Relaxed surfaces of TaNbBC (Cmcm)

Miller indices refer to the conventional cell with roughly a = 3.2 Å, b = 18.5 Å, c = 3.1 Å. A slab's termination, or an adsorbate's site, needn't be the most stable one. Unless it was free, the lattice is the bulk crystal's, which may come from another functional.

A (111) slab (8 B, 8 C, 8 Nb and 8 Ta atoms), relaxed in RPBE:
32
Lattice="4.5264 0 0 -1.1619 9.1751 0 0 0 22.6387" pbc="T T F"
B 4.019 0.236 7.547
Ta 1.734 0.939 7.649
C 1.793 3.064 7.706
Nb 4.067 3.106 7.958
C -0.462 5.3 7.971
Nb 1.798 5.164 8.195
B 1.769 8.217 8.343
Ta -0.497 7.416 8.403
B 0.662 9.105 9.739
Ta 4.077 0.676 9.837
Nb 1.834 2.72 10.112
C 4.096 2.832 10.06
C 1.845 4.951 10.287
Nb -0.421 4.975 10.358
Ta 1.832 7.138 10.533
B -0.421 7.936 10.69
B 2.988 8.74 11.949
Ta 1.897 0.363 12.106
Nb 4.15 2.526 12.28
C 1.884 2.551 12.351
Nb 1.895 4.781 12.526
C -0.367 4.669 12.579
Ta -0.348 6.825 12.802
B 1.905 7.572 12.9
Ta 4.226 0.086 14.236
B 0.797 8.46 14.295
Nb 1.93 2.338 14.443
C 4.191 2.201 14.668
Nb -0.339 4.395 14.681
C 1.935 4.438 14.933
Ta 1.994 6.563 14.99
B -0.29 7.265 15.092

A (111) slab with H added as an adsorbate (16 B, 16 C, 1 H, 16 Nb and 16 Ta atoms), relaxed in RPBE with the first 32 atoms held:
65
Lattice="9.0528 0 0 -1.1619 9.1751 0 0 0 22.6387" pbc="T T F"
B 4.019 0.236 6.297
B 8.545 0.236 6.297
Ta 1.734 0.939 6.399
Ta 6.261 0.939 6.399
C 1.793 3.064 6.456
C 6.32 3.064 6.456
Nb 4.067 3.106 6.708
Nb 8.594 3.106 6.708
C -0.462 5.3 6.721
C 4.064 5.3 6.721
Nb 1.798 5.164 6.945
Nb 6.325 5.164 6.945
B 1.769 8.217 7.093
B 6.296 8.217 7.093
Ta -0.497 7.416 7.153
Ta 4.029 7.416 7.153
B 0.662 9.105 8.489
B 5.188 9.105 8.489
Ta 4.077 0.676 8.587
Ta 8.603 0.676 8.587
C 4.096 2.832 8.81
C 8.622 2.832 8.81
Nb 1.834 2.72 8.862
Nb 6.36 2.72 8.862
C 1.845 4.951 9.037
C 6.371 4.951 9.037
Nb -0.421 4.975 9.108
Nb 4.105 4.975 9.108
Ta 1.832 7.138 9.283
Ta 6.358 7.138 9.283
B -0.421 7.936 9.44
B 4.105 7.936 9.44
B 2.994 8.74 10.696
B 7.518 8.738 10.697
Ta 1.895 0.368 10.845
Ta 6.424 0.362 10.851
Nb 4.151 2.527 11.027
Nb 8.679 2.52 11.025
C 1.887 2.553 11.098
C 6.41 2.552 11.099
C -0.364 4.672 11.326
C 4.157 4.67 11.331
Nb 1.897 4.779 11.271
Nb 6.423 4.776 11.277
Ta 4.192 6.824 11.55
Ta -0.34 6.832 11.604
B 1.91 7.571 11.646
B 6.435 7.578 11.653
Ta 4.229 0.092 12.979
Ta 8.746 0.102 12.985
B 0.821 8.517 12.983
B 5.328 8.45 13.03
Nb 1.938 2.331 13.188
Nb 6.453 2.338 13.188
C 4.191 2.199 13.416
C 8.715 2.197 13.413
Nb -0.335 4.361 13.414
Nb 4.191 4.403 13.432
C 1.933 4.443 13.67
C 6.463 4.434 13.684
Ta 1.981 6.574 13.747
Ta 6.501 6.554 13.726
B 4.231 7.237 13.841
B -0.261 7.372 13.925
H 0.422 7.065 14.973

A (111) slab with H added as an adsorbate (16 B, 16 C, 1 H, 16 Nb and 16 Ta atoms), relaxed in RPBE with the first 32 atoms held:
65
Lattice="9.0528 0 0 -1.1619 9.1751 0 0 0 22.6387" pbc="T T F"
B 4.019 0.236 6.297
B 8.545 0.236 6.297
Ta 1.734 0.939 6.399
Ta 6.261 0.939 6.399
C 1.793 3.064 6.456
C 6.32 3.064 6.456
Nb 4.067 3.106 6.708
Nb 8.594 3.106 6.708
C -0.462 5.3 6.721
C 4.064 5.3 6.721
Nb 1.798 5.164 6.945
Nb 6.325 5.164 6.945
B 1.769 8.217 7.093
B 6.296 8.217 7.093
Ta -0.497 7.416 7.153
Ta 4.029 7.416 7.153
B 0.662 9.105 8.489
B 5.188 9.105 8.489
Ta 4.077 0.676 8.587
Ta 8.603 0.676 8.587
C 4.096 2.832 8.81
C 8.622 2.832 8.81
Nb 1.834 2.72 8.862
Nb 6.36 2.72 8.862
C 1.845 4.951 9.037
C 6.371 4.951 9.037
Nb -0.421 4.975 9.108
Nb 4.105 4.975 9.108
Ta 1.832 7.138 9.283
Ta 6.358 7.138 9.283
B -0.421 7.936 9.44
B 4.105 7.936 9.44
B 2.988 8.733 10.704
B 7.517 8.748 10.7
Ta 1.9 0.367 10.868
Ta 6.419 0.365 10.851
Nb 4.161 2.528 11.035
Nb 8.67 2.511 11.03
C 1.885 2.535 11.097
C 6.411 2.557 11.104
C -0.364 4.664 11.33
Nb 1.894 4.71 11.264
C 4.153 4.673 11.329
Nb 6.424 4.78 11.278
Ta -0.354 6.823 11.54
Ta 4.189 6.826 11.538
B 6.43 7.584 11.647
B 1.906 7.602 11.68
Ta 4.231 0.08 12.998
Ta 8.76 0.083 12.988
B 0.812 8.409 13.015
B 5.331 8.449 13.017
Nb 6.46 2.341 13.194
Nb 1.936 2.352 13.202
C 4.19 2.198 13.424
C 8.722 2.201 13.423
Nb -0.331 4.402 13.429
Nb 4.188 4.408 13.432
C 6.464 4.437 13.676
C 1.936 4.453 13.656
Ta 6.523 6.557 13.73
B -0.316 7.272 13.828
B 4.249 7.264 13.825
Ta 1.997 6.571 13.929
H 1.844 6.803 15.719

A (101) slab (16 B, 16 C, 16 Nb and 16 Ta atoms), relaxed in RPBE:
64
Lattice="4.5264 0 0 0 18.2102 0 0 0 22.8183" pbc="T T F"
C 2.864 3.443 7.398
C 0.601 5.662 7.398
B 0.63 0.63 7.54
B 2.893 8.475 7.54
Ta 2.914 1.333 7.562
Nb 0.593 3.509 7.646
Nb 2.856 5.597 7.646
Ta 0.651 7.772 7.562
C 1.677 12.52 8.403
C 3.94 14.795 8.403
B 3.975 9.579 8.457
B 1.712 17.736 8.457
Ta 1.716 10.364 8.616
Nb 3.938 12.631 8.64
Nb 1.675 14.684 8.64
Ta 3.979 16.952 8.616
B 2.827 0.571 9.754
Ta 0.576 1.323 9.768
Nb 2.826 3.404 9.824
C 0.563 3.496 9.758
C 2.826 5.609 9.758
Nb 0.563 5.701 9.824
Ta 2.84 7.782 9.768
B 0.564 8.534 9.754
B 1.643 9.583 10.831
Ta 3.912 10.393 10.76
Nb 1.631 12.542 10.818
C 3.89 12.587 10.751
C 1.627 14.728 10.751
Nb 3.894 14.773 10.818
Ta 1.649 16.922 10.76
B 3.906 17.732 10.831
B 0.499 0.478 11.987
Nb 0.51 3.437 12.001
Nb 2.774 5.668 12.001
B 2.762 8.627 11.987
Ta 2.756 1.288 12.059
C 2.778 3.482 12.067
C 0.515 5.623 12.067
Ta 0.493 7.817 12.059
Nb 3.842 12.509 12.994
Nb 1.579 14.806 12.994
B 3.841 9.677 13.064
Ta 1.565 10.429 13.051
C 1.579 12.601 13.06
C 3.842 14.714 13.06
Ta 3.829 16.887 13.051
B 1.578 17.639 13.064
Ta 0.426 1.258 14.202
Nb 2.73 3.526 14.179
Nb 0.467 5.579 14.179
Ta 2.689 7.847 14.202
B 2.693 0.474 14.361
C 0.465 3.415 14.416
C 2.728 5.69 14.416
B 0.43 8.631 14.361
Nb 1.549 12.614 15.173
Nb 3.812 14.702 15.173
B 1.512 9.735 15.278
Ta 3.754 10.438 15.256
Ta 1.491 16.877 15.256
B 3.775 17.581 15.278
C 3.804 12.548 15.42
C 1.541 14.767 15.42

A (101) slab with H added as an adsorbate (32 B, 32 C, 1 H, 32 Nb and 32 Ta atoms), relaxed in RPBE with the first 64 atoms held:
129
Lattice="9.0528 0 0 0 18.2102 0 0 0 22.8183" pbc="T T F"
C 2.864 3.443 6.148
C 7.39 3.443 6.148
C 0.601 5.662 6.148
C 5.127 5.662 6.148
B 0.63 0.63 6.29
B 5.156 0.63 6.29
Ta 2.914 1.333 6.312
Ta 7.441 1.333 6.312
Ta 0.651 7.772 6.312
Ta 5.178 7.772 6.312
B 2.893 8.475 6.29
B 7.419 8.475 6.29
Nb 0.593 3.509 6.396
Nb 5.119 3.509 6.396
Nb 2.856 5.597 6.396
Nb 7.383 5.597 6.396
B 3.975 9.579 7.207
B 8.502 9.579 7.207
C 1.677 12.52 7.153
C 6.203 12.52 7.153
C 3.94 14.795 7.153
C 8.466 14.795 7.153
B 1.712 17.736 7.207
B 6.239 17.736 7.207
Ta 1.716 10.364 7.366
Ta 6.242 10.364 7.366
Nb 3.938 12.631 7.39
Nb 8.464 12.631 7.39
Nb 1.675 14.684 7.39
Nb 6.201 14.684 7.39
Ta 3.979 16.952 7.366
Ta 8.505 16.952 7.366
B 2.827 0.571 8.504
B 7.354 0.571 8.504
Ta 0.576 1.323 8.518
Ta 5.103 1.323 8.518
C 0.563 3.496 8.508
C 5.089 3.496 8.508
C 2.826 5.609 8.508
C 7.352 5.609 8.508
Ta 2.84 7.782 8.518
Ta 7.366 7.782 8.518
B 0.564 8.534 8.504
B 5.09 8.534 8.504
Nb 2.826 3.404 8.574
Nb 7.353 3.404 8.574
Nb 0.563 5.701 8.574
Nb 5.09 5.701 8.574
Ta 3.912 10.393 9.51
Ta 8.438 10.393 9.51
C 3.89 12.587 9.501
C 8.417 12.587 9.501
C 1.627 14.728 9.501
C 6.154 14.728 9.501
Ta 1.649 16.922 9.51
Ta 6.175 16.922 9.51
B 1.643 9.583 9.581
B 6.169 9.583 9.581
Nb 1.631 12.542 9.568
Nb 6.158 12.542 9.568
Nb 3.894 14.773 9.568
Nb 8.421 14.773 9.568
B 3.906 17.732 9.581
B 8.433 17.732 9.581
B 0.494 0.478 10.735
B 5.022 0.475 10.737
Nb 0.51 3.441 10.749
Nb 5.038 3.45 10.747
Nb 2.774 5.669 10.749
B 2.762 8.626 10.737
B 7.289 8.625 10.736
Ta 2.758 1.294 10.798
Ta 7.281 1.292 10.802
C 2.777 3.484 10.817
C 7.303 3.487 10.815
C 0.516 5.623 10.817
C 5.041 5.627 10.816
Nb 7.301 5.671 10.751
Ta 0.493 7.816 10.807
Ta 5.02 7.817 10.808
Nb 3.84 12.492 11.743
Nb 8.369 12.506 11.744
Nb 1.58 14.807 11.74
Nb 6.105 14.797 11.747
B 3.841 9.679 11.813
B 8.368 9.674 11.813
Ta 1.564 10.427 11.799
Ta 6.094 10.426 11.8
C 1.578 12.601 11.808
C 6.106 12.598 11.811
C 3.841 14.712 11.81
C 8.373 14.715 11.81
Ta 3.825 16.898 11.849
Ta 8.341 16.887 11.797
B 1.573 17.639 11.811
B 6.101 17.656 11.82
Ta 0.42 1.265 12.946
Nb 2.727 3.523 12.927
Nb 7.259 3.536 12.926
Nb 0.467 5.582 12.929
Nb 4.992 5.586 12.93
B 2.673 0.524 13.044
Ta 4.957 1.283 12.953
Ta 2.688 7.844 12.951
Ta 7.216 7.845 12.951
B 7.216 0.463 13.092
B 0.429 8.627 13.11
B 4.956 8.626 13.111
C 0.465 3.416 13.166
C 4.995 3.423 13.16
C 2.73 5.692 13.167
C 7.256 5.693 13.167
Nb 1.546 12.608 13.918
Nb 6.079 12.604 13.922
Nb 3.812 14.656 13.907
Nb 8.34 14.704 13.92
B 1.509 9.728 14.028
B 6.039 9.727 14.029
Ta 3.752 10.428 14.007
Ta 8.28 10.436 14.004
Ta 1.508 16.891 14.011
Ta 6.043 16.864 13.991
B 8.308 17.556 14.029
B 3.751 17.699 14.09
C 3.807 12.533 14.165
C 8.335 12.543 14.167
C 1.546 14.771 14.152
C 6.069 14.76 14.171
H 3.09 17.486 15.174

A (101) slab with H added as an adsorbate (32 B, 32 C, 1 H, 32 Nb and 32 Ta atoms), relaxed in RPBE with the first 64 atoms held:
129
Lattice="9.0528 0 0 0 18.2102 0 0 0 22.8183" pbc="T T F"
C 2.864 3.443 6.148
C 7.39 3.443 6.148
C 0.601 5.662 6.148
C 5.127 5.662 6.148
B 0.63 0.63 6.29
B 5.156 0.63 6.29
Ta 2.914 1.333 6.312
Ta 7.441 1.333 6.312
Ta 0.651 7.772 6.312
Ta 5.178 7.772 6.312
B 2.893 8.475 6.29
B 7.419 8.475 6.29
Nb 0.593 3.509 6.396
Nb 5.119 3.509 6.396
Nb 2.856 5.597 6.396
Nb 7.383 5.597 6.396
B 3.975 9.579 7.207
B 8.502 9.579 7.207
C 1.677 12.52 7.153
C 6.203 12.52 7.153
C 3.94 14.795 7.153
C 8.466 14.795 7.153
B 1.712 17.736 7.207
B 6.239 17.736 7.207
Ta 1.716 10.364 7.366
Ta 6.242 10.364 7.366
Nb 3.938 12.631 7.39
Nb 8.464 12.631 7.39
Nb 1.675 14.684 7.39
Nb 6.201 14.684 7.39
Ta 3.979 16.952 7.366
Ta 8.505 16.952 7.366
B 2.827 0.571 8.504
B 7.354 0.571 8.504
Ta 0.576 1.323 8.518
Ta 5.103 1.323 8.518
C 0.563 3.496 8.508
C 5.089 3.496 8.508
C 2.826 5.609 8.508
C 7.352 5.609 8.508
Ta 2.84 7.782 8.518
Ta 7.366 7.782 8.518
B 0.564 8.534 8.504
B 5.09 8.534 8.504
Nb 2.826 3.404 8.574
Nb 7.353 3.404 8.574
Nb 0.563 5.701 8.574
Nb 5.09 5.701 8.574
Ta 3.912 10.393 9.51
Ta 8.438 10.393 9.51
C 3.89 12.587 9.501
C 8.417 12.587 9.501
C 1.627 14.728 9.501
C 6.154 14.728 9.501
Ta 1.649 16.922 9.51
Ta 6.175 16.922 9.51
B 1.643 9.583 9.581
B 6.169 9.583 9.581
Nb 1.631 12.542 9.568
Nb 6.158 12.542 9.568
Nb 3.894 14.773 9.568
Nb 8.421 14.773 9.568
B 3.906 17.732 9.581
B 8.433 17.732 9.581
B 0.5 0.478 10.741
B 5.024 0.48 10.735
B 2.761 8.63 10.737
B 7.288 8.628 10.736
Ta 2.755 1.288 10.814
Ta 7.284 1.292 10.803
Nb 0.509 3.435 10.754
Nb 5.035 3.438 10.752
C 2.776 3.484 10.817
C 7.302 3.486 10.818
C 0.513 5.622 10.818
C 5.041 5.623 10.819
Nb 2.772 5.663 10.753
Nb 7.3 5.667 10.752
Ta 0.493 7.817 10.809
Ta 5.019 7.818 10.809
Nb 3.849 12.501 11.744
Nb 8.362 12.511 11.749
Nb 1.582 14.742 11.737
Nb 6.106 14.798 11.742
B 3.839 9.68 11.817
B 8.367 9.675 11.818
Ta 1.562 10.433 11.803
Ta 6.091 10.428 11.801
C 1.578 12.585 11.808
C 6.106 12.603 11.811
C 3.84 14.712 11.809
C 8.376 14.723 11.808
Ta 3.839 16.881 11.786
Ta 8.35 16.889 11.786
B 1.58 17.681 11.84
B 6.107 17.653 11.813
Nb 2.729 3.535 12.931
Nb 7.254 3.529 12.929
Nb 0.465 5.579 12.931
Nb 4.991 5.579 12.929
Ta 0.417 1.255 12.963
Ta 4.943 1.255 12.951
Ta 2.685 7.848 12.95
Ta 7.213 7.847 12.952
B 2.68 0.419 13.079
B 7.212 0.455 13.078
B 0.425 8.636 13.112
B 4.953 8.635 13.112
C 0.464 3.413 13.17
C 4.989 3.412 13.169
C 2.727 5.693 13.165
C 7.254 5.692 13.164
Nb 1.547 12.629 13.928
Nb 6.077 12.618 13.923
Nb 3.807 14.713 13.917
Nb 8.344 14.717 13.919
B 1.511 9.726 14.03
B 6.037 9.733 14.032
Ta 3.754 10.441 14.011
Ta 8.277 10.44 14.011
Ta 6.018 16.871 14.002
B 3.801 17.579 14.011
B 8.287 17.569 14.012
C 1.546 14.785 14.149
C 8.334 12.549 14.174
C 3.804 12.55 14.17
C 6.07 14.766 14.162
Ta 1.491 16.91 14.2
H 1.582 17.359 15.953
